Relaxed surfaces of LaRh2As (Cmcm)

Miller indices refer to the conventional cell with roughly a = 4.1 Å, b = 18.6 Å, c = 4.0 Å. A slab's termination, or an adsorbate's site, needn't be the most stable one. Unless it was free, the lattice is the bulk crystal's, which may come from another functional.

A (131) slab with C added as an adsorbate (6 As, 1 C, 6 La and 12 Rh atoms), relaxed in RPBE with the first 13 atoms held:
25
Lattice="5.8386 0 0 1.4311 10.4244 0 0 0 22.3942" pbc="T T F"
As 5.085 5.287 6.507
Rh 6.414 9.721 7.155
La 2.15 6.619 7.32
Rh 3.694 3.528 7.442
La 2.251 0.294 7.49
Rh 0.7 3.582 7.453
Rh 5.101 7.471 7.541
As 5.161 1.582 7.943
As 2.211 4.046 9.264
Rh 3.67 8.456 9.597
Rh 3.7 2.159 9.942
La 5.131 5.352 9.868
Rh 0.746 2.135 9.952
La 6.581 9.294 10.031
Rh 2.318 6.169 10.482
As 2.225 0.247 10.635
As 5.063 2.818 11.947
Rh 0.634 0.68 12.408
Rh 3.772 0.723 12.415
C 2.577 5.986 12.462
La 2.075 3.383 12.682
Rh 4.384 5.293 12.659
Rh 6.735 6.892 12.705
La 3.649 8.397 12.861
As 6.515 9.281 13.405

A (131) slab with C added as an adsorbate (6 As, 1 C, 6 La and 12 Rh atoms), relaxed in RPBE with the first 13 atoms held:
25
Lattice="5.8386 0 0 1.4311 10.4244 0 0 0 22.3942" pbc="T T F"
As 5.085 5.287 6.507
Rh 6.414 9.721 7.155
La 2.15 6.619 7.32
Rh 3.694 3.528 7.442
La 2.251 0.294 7.49
Rh 0.7 3.582 7.453
Rh 5.101 7.471 7.541
As 5.161 1.582 7.943
As 2.211 4.046 9.264
Rh 3.67 8.456 9.597
Rh 3.7 2.159 9.942
La 5.131 5.352 9.868
Rh 0.746 2.135 9.952
La 6.579 9.348 9.98
Rh 2.196 6.279 10.267
As 2.226 0.251 10.589
As 5.12 2.847 11.919
Rh 6.635 7.292 12.282
La 2.221 4.072 12.51
Rh 0.798 0.942 12.595
Rh 3.644 0.9 12.58
La 3.705 8.142 12.602
Rh 5.199 5.136 12.704
As 6.6 9.459 13.405
C 2.231 1.527 13.611

A (131) slab (6 As, 6 La and 12 Rh atoms), relaxed in RPBE with the first 13 atoms held:
24
Lattice="5.8386 0 0 1.4311 10.4244 0 0 0 22.3942" pbc="T T F"
As 5.085 5.287 6.507
Rh 6.414 9.721 7.155
La 2.15 6.619 7.32
Rh 3.694 3.528 7.442
La 2.251 0.294 7.49
Rh 0.7 3.582 7.453
Rh 5.101 7.471 7.541
As 5.161 1.582 7.943
As 2.211 4.046 9.264
Rh 3.67 8.456 9.597
Rh 3.7 2.159 9.942
La 5.131 5.352 9.868
Rh 0.746 2.135 9.952
La 6.583 9.367 10.029
Rh 2.204 6.264 10.297
As 2.233 0.245 10.632
As 5.127 2.709 11.953
Rh 3.747 0.708 12.439
La 2.214 4.006 12.402
Rh 6.601 7.241 12.35
Rh 0.751 0.762 12.452
La 3.723 8.099 12.578
Rh 5.263 5 12.731
As 6.628 9.426 13.389
